Relaxed structures from a DFT study of CHC(O)CCO adsorbed on Ir(211)

They can include metastable forms and reference structures, such as a clean host or a free molecule. Learned potentials proposed many of the starting structures, and made any amorphous part.

A slab (C4HIr72O2), relaxed in rev-vdW-DF2 with the first 36 atoms held:
79
Lattice="10.5678 0 0 -2.1136 10.3543 0 0 0 25" pbc="T T F"
Ir 9.511 0.863 6
Ir 7.397 2.589 6
Ir 5.284 4.314 6
Ir 3.17 6.04 6
Ir 1.057 7.766 6
Ir -1.057 9.492 6
Ir 3.523 0 6.788
Ir 1.409 1.726 6.788
Ir -0.705 3.451 6.788
Ir 7.75 5.177 6.788
Ir 5.636 6.903 6.788
Ir 3.523 8.629 6.788
Ir 5.988 0.863 7.575
Ir 3.875 2.589 7.575
Ir 1.761 4.314 7.575
Ir -0.352 6.04 7.575
Ir 8.102 7.766 7.575
Ir 5.988 9.492 7.575
Ir 0 0 8.363
Ir 8.454 1.726 8.363
Ir 6.341 3.451 8.363
Ir 4.227 5.177 8.363
Ir 2.114 6.903 8.363
Ir 0 8.629 8.363
Ir 2.466 0.863 9.151
Ir 0.352 2.589 9.151
Ir 8.806 4.314 9.151
Ir 6.693 6.04 9.151
Ir 4.579 7.766 9.151
Ir 2.466 9.492 9.151
Ir 7.045 0 9.938
Ir 4.932 1.726 9.938
Ir 2.818 3.451 9.938
Ir 0.705 5.177 9.938
Ir -1.409 6.903 9.938
Ir 7.045 8.629 9.938
Ir 9.499 0.849 10.72
Ir 7.38 2.571 10.714
Ir 5.278 4.308 10.707
Ir 3.165 6.029 10.707
Ir 1.044 7.749 10.71
Ir -1.076 9.482 10.718
Ir 1.386 1.708 11.473
Ir 9.84 3.421 11.452
Ir 7.732 5.15 11.457
Ir 5.614 6.883 11.453
Ir 3.505 8.602 11.459
Ir 1.379 10.331 11.474
Ir 3.874 2.59 12.245
Ir 1.772 4.317 12.245
Ir 5.997 0.865 12.256
Ir -0.347 6.047 12.253
Ir 8.103 7.767 12.251
Ir 6.014 9.5 12.264
Ir 8.441 1.727 13.115
Ir 2.12 6.887 13.137
Ir 0.03 8.59 13.086
Ir 6.34 3.442 13.156
Ir 4.223 5.164 13.163
Ir 8.444 10.329 13.226
Ir 8.8 4.304 13.778
Ir 6.66 5.997 13.761
Ir 4.554 7.736 13.78
Ir 2.472 9.472 13.782
Ir 2.468 0.833 13.867
Ir 0.325 2.626 13.866
Ir 4.885 1.647 14.5
Ir 2.796 3.422 14.502
Ir 0.646 5.149 14.499
Ir 9.095 6.855 14.545
Ir 4.877 10.264 14.5
Ir 6.973 8.514 14.566
C 0.906 0.228 15.1
C 0.344 1.498 15.616
C 8.526 8.28 15.927
C -1.136 9.455 16.122
O -0.043 1.845 16.695
H 8.286 7.806 16.895
O -0.444 9.583 17.115

A slab (C4HIr72O2), relaxed in rev-vdW-DF2 with the first 36 atoms held:
79
Lattice="10.5678 0 0 -2.1136 10.3543 0 0 0 25" pbc="T T F"
Ir 9.511 0.863 6
Ir 7.397 2.589 6
Ir 5.284 4.314 6
Ir 3.17 6.04 6
Ir 1.057 7.766 6
Ir -1.057 9.492 6
Ir 3.523 0 6.788
Ir 1.409 1.726 6.788
Ir -0.705 3.451 6.788
Ir 7.75 5.177 6.788
Ir 5.636 6.903 6.788
Ir 3.523 8.629 6.788
Ir 5.988 0.863 7.575
Ir 3.875 2.589 7.575
Ir 1.761 4.314 7.575
Ir -0.352 6.04 7.575
Ir 8.102 7.766 7.575
Ir 5.988 9.492 7.575
Ir 0 0 8.363
Ir 8.454 1.726 8.363
Ir 6.341 3.451 8.363
Ir 4.227 5.177 8.363
Ir 2.114 6.903 8.363
Ir 0 8.629 8.363
Ir 2.466 0.863 9.151
Ir 0.352 2.589 9.151
Ir 8.806 4.314 9.151
Ir 6.693 6.04 9.151
Ir 4.579 7.766 9.151
Ir 2.466 9.492 9.151
Ir 7.045 0 9.938
Ir 4.932 1.726 9.938
Ir 2.818 3.451 9.938
Ir 0.705 5.177 9.938
Ir -1.409 6.903 9.938
Ir 7.045 8.629 9.938
Ir 9.493 0.847 10.732
Ir 7.382 2.568 10.725
Ir 5.269 4.3 10.712
Ir 3.165 6.039 10.702
Ir 1.049 7.76 10.704
Ir -1.07 9.468 10.713
Ir 1.392 1.697 11.445
Ir 3.503 8.607 11.449
Ir 9.847 3.426 11.469
Ir 7.724 5.127 11.49
Ir 5.618 6.881 11.459
Ir 1.387 10.328 11.465
Ir 5.991 0.851 12.246
Ir 3.872 2.595 12.234
Ir 1.766 4.333 12.23
Ir -0.344 6.041 12.243
Ir 8.102 7.768 12.252
Ir 5.979 9.523 12.285
Ir 4.22 5.191 13.133
Ir 2.109 6.888 13.141
Ir 0.005 8.624 13.138
Ir 8.455 10.337 13.111
Ir 8.461 1.731 13.201
Ir 6.315 3.492 13.266
Ir 2.418 0.838 13.781
Ir 6.676 6.059 13.789
Ir 4.557 7.756 13.78
Ir 2.452 9.453 13.783
Ir 0.43 2.57 13.858
Ir 8.818 4.344 13.887
Ir 4.816 1.628 14.465
Ir 2.798 3.4 14.487
Ir 0.705 5.151 14.498
Ir 9.109 6.863 14.502
Ir 7.004 8.547 14.501
Ir 4.855 10.213 14.585
C 8.703 2.72 15.135
C 6.215 2.87 15.264
C 7.462 2.135 15.594
C 10.027 2.333 15.654
H 5.923 3.635 16
O 7.452 1.006 16.249
O -0.152 2.001 16.738

A slab (C4HIr72O2), relaxed in rev-vdW-DF2 with the first 36 atoms held:
79
Lattice="10.5678 0 0 -2.1136 10.3543 0 0 0 25" pbc="T T F"
Ir 9.511 0.863 6
Ir 7.397 2.589 6
Ir 5.284 4.314 6
Ir 3.17 6.04 6
Ir 1.057 7.766 6
Ir -1.057 9.492 6
Ir 3.523 0 6.788
Ir 1.409 1.726 6.788
Ir -0.705 3.451 6.788
Ir 7.75 5.177 6.788
Ir 5.636 6.903 6.788
Ir 3.523 8.629 6.788
Ir 5.988 0.863 7.575
Ir 3.875 2.589 7.575
Ir 1.761 4.314 7.575
Ir -0.352 6.04 7.575
Ir 8.102 7.766 7.575
Ir 5.988 9.492 7.575
Ir 0 0 8.363
Ir 8.454 1.726 8.363
Ir 6.341 3.451 8.363
Ir 4.227 5.177 8.363
Ir 2.114 6.903 8.363
Ir 0 8.629 8.363
Ir 2.466 0.863 9.151
Ir 0.352 2.589 9.151
Ir 8.806 4.314 9.151
Ir 6.693 6.04 9.151
Ir 4.579 7.766 9.151
Ir 2.466 9.492 9.151
Ir 7.045 0 9.938
Ir 4.932 1.726 9.938
Ir 2.818 3.451 9.938
Ir 0.705 5.177 9.938
Ir -1.409 6.903 9.938
Ir 7.045 8.629 9.938
Ir 9.496 0.849 10.707
Ir 7.378 2.574 10.72
Ir 5.273 4.301 10.719
Ir 3.157 6.018 10.715
Ir 1.044 7.752 10.722
Ir -1.061 9.47 10.718
Ir 3.504 8.591 11.431
Ir 1.384 1.701 11.456
Ir 9.835 3.434 11.455
Ir 7.731 5.149 11.457
Ir 5.616 6.879 11.456
Ir 1.398 10.326 11.46
Ir 5.985 0.863 12.268
Ir 3.877 2.583 12.27
Ir 1.763 4.325 12.257
Ir -0.352 6.073 12.266
Ir 8.108 7.767 12.255
Ir 5.995 9.496 12.254
Ir 10.521 0.021 13.081
Ir 8.439 1.733 13.137
Ir 2.117 6.908 13.12
Ir 6.314 3.43 13.19
Ir 4.222 5.18 13.157
Ir 0.008 8.614 13.297
Ir 2.384 0.878 13.799
Ir 0.324 2.596 13.775
Ir 8.777 4.286 13.78
Ir 6.661 6.003 13.765
Ir 4.575 7.753 13.773
Ir 2.526 9.465 13.829
Ir 2.729 3.427 14.507
Ir 0.626 5.108 14.499
Ir 4.96 10.273 14.507
Ir 4.908 1.697 14.561
Ir 9.071 6.812 14.578
Ir 7.038 8.574 14.555
C 0.085 9.598 15.152
C 1.432 10.063 15.448
C 8.562 8.302 15.937
C -0.977 9.363 16.202
O 4.07 0.466 16.321
H 8.126 7.959 16.893
O -0.928 9.958 17.265

A slab (C4HIr72O2), relaxed in rev-vdW-DF2 with the first 36 atoms held:
79
Lattice="10.5678 0 0 -2.1136 10.3543 0 0 0 25" pbc="T T F"
Ir 9.511 0.863 6
Ir 7.397 2.589 6
Ir 5.284 4.314 6
Ir 3.17 6.04 6
Ir 1.057 7.766 6
Ir -1.057 9.492 6
Ir 3.523 0 6.788
Ir 1.409 1.726 6.788
Ir -0.705 3.451 6.788
Ir 7.75 5.177 6.788
Ir 5.636 6.903 6.788
Ir 3.523 8.629 6.788
Ir 5.988 0.863 7.575
Ir 3.875 2.589 7.575
Ir 1.761 4.314 7.575
Ir -0.352 6.04 7.575
Ir 8.102 7.766 7.575
Ir 5.988 9.492 7.575
Ir 0 0 8.363
Ir 8.454 1.726 8.363
Ir 6.341 3.451 8.363
Ir 4.227 5.177 8.363
Ir 2.114 6.903 8.363
Ir 0 8.629 8.363
Ir 2.466 0.863 9.151
Ir 0.352 2.589 9.151
Ir 8.806 4.314 9.151
Ir 6.693 6.04 9.151
Ir 4.579 7.766 9.151
Ir 2.466 9.492 9.151
Ir 7.045 0 9.938
Ir 4.932 1.726 9.938
Ir 2.818 3.451 9.938
Ir 0.705 5.177 9.938
Ir -1.409 6.903 9.938
Ir 7.045 8.629 9.938
Ir 9.495 0.848 10.704
Ir 7.379 2.573 10.71
Ir 5.263 4.291 10.719
Ir 3.155 6.021 10.714
Ir 1.038 7.748 10.721
Ir -1.076 9.47 10.72
Ir 1.374 1.679 11.472
Ir 9.843 3.435 11.456
Ir 7.723 5.151 11.454
Ir 5.616 6.876 11.465
Ir 3.5 8.607 11.454
Ir 1.372 10.309 11.472
Ir 1.766 4.326 12.248
Ir 8.108 7.753 12.236
Ir 5.978 9.507 12.24
Ir 6 0.857 12.273
Ir 3.88 2.586 12.262
Ir -0.352 6.052 12.254
Ir 8.467 1.745 13.082
Ir 6.339 3.441 13.127
Ir 4.216 5.197 13.123
Ir 2.1 6.918 13.142
Ir -0.003 0.046 13.234
Ir -0.006 8.668 13.332
Ir 2.504 0.902 13.796
Ir 0.346 2.632 13.783
Ir 8.792 4.301 13.79
Ir 6.696 5.962 13.787
Ir 4.525 7.765 13.776
Ir 2.48 9.484 13.79
Ir 6.919 8.45 14.446
Ir 4.906 1.674 14.508
Ir 2.772 3.412 14.502
Ir 0.662 5.116 14.495
Ir 9.099 6.837 14.507
Ir 7.125 0 14.563
C 7.979 10.029 15.213
C -0.535 8.495 15.356
C 8.86 0.286 15.773
H 0.312 8.255 16.016
C -1.42 9.533 16.038
O 8.588 0.726 16.864
O -1.212 9.879 17.185

A slab (C4HIr72O2), relaxed in rev-vdW-DF2 with the first 36 atoms held:
79
Lattice="10.5678 0 0 -2.1136 10.3543 0 0 0 25" pbc="T T F"
Ir 9.511 0.863 6
Ir 7.397 2.589 6
Ir 5.284 4.314 6
Ir 3.17 6.04 6
Ir 1.057 7.766 6
Ir -1.057 9.492 6
Ir 3.523 0 6.788
Ir 1.409 1.726 6.788
Ir -0.705 3.451 6.788
Ir 7.75 5.177 6.788
Ir 5.636 6.903 6.788
Ir 3.523 8.629 6.788
Ir 5.988 0.863 7.575
Ir 3.875 2.589 7.575
Ir 1.761 4.314 7.575
Ir -0.352 6.04 7.575
Ir 8.102 7.766 7.575
Ir 5.988 9.492 7.575
Ir 0 0 8.363
Ir 8.454 1.726 8.363
Ir 6.341 3.451 8.363
Ir 4.227 5.177 8.363
Ir 2.114 6.903 8.363
Ir 0 8.629 8.363
Ir 2.466 0.863 9.151
Ir 0.352 2.589 9.151
Ir 8.806 4.314 9.151
Ir 6.693 6.04 9.151
Ir 4.579 7.766 9.151
Ir 2.466 9.492 9.151
Ir 7.045 0 9.938
Ir 4.932 1.726 9.938
Ir 2.818 3.451 9.938
Ir 0.705 5.177 9.938
Ir -1.409 6.903 9.938
Ir 7.045 8.629 9.938
Ir 9.493 0.838 10.717
Ir 7.379 2.575 10.702
Ir 5.273 4.301 10.718
Ir 3.162 6.027 10.722
Ir 1.047 7.75 10.712
Ir -1.071 9.469 10.717
Ir 9.834 3.437 11.437
Ir 1.388 1.699 11.454
Ir 7.737 5.154 11.461
Ir 5.62 6.876 11.458
Ir 3.495 8.608 11.473
Ir 1.372 10.338 11.483
Ir 3.868 2.583 12.249
Ir 5.991 0.875 12.255
Ir 1.763 4.323 12.264
Ir -0.328 6.051 12.265
Ir 8.114 7.758 12.272
Ir 5.991 9.483 12.264
Ir 8.432 1.74 13.116
Ir 6.35 3.46 13.135
Ir 4.238 5.185 13.133
Ir 2.111 6.901 13.136
Ir 0.025 8.604 13.122
Ir 8.445 10.317 13.202
Ir 0.319 2.562 13.748
Ir 8.809 4.287 13.767
Ir 6.684 6.048 13.79
Ir 4.592 7.763 13.796
Ir 2.447 9.497 13.79
Ir 2.46 0.897 13.909
Ir 4.914 1.676 14.5
Ir 2.883 3.511 14.546
Ir 9.139 6.783 14.508
Ir 4.858 10.299 14.497
Ir 6.992 8.546 14.576
Ir 0.645 5.03 14.652
C 0.175 0.264 15.208
C 0.949 1.462 15.372
O 8.039 9.824 15.985
C 1.584 3.809 16.104
C 1.1 2.433 16.53
H 1.899 4.431 16.961
O 0.863 2.13 17.683
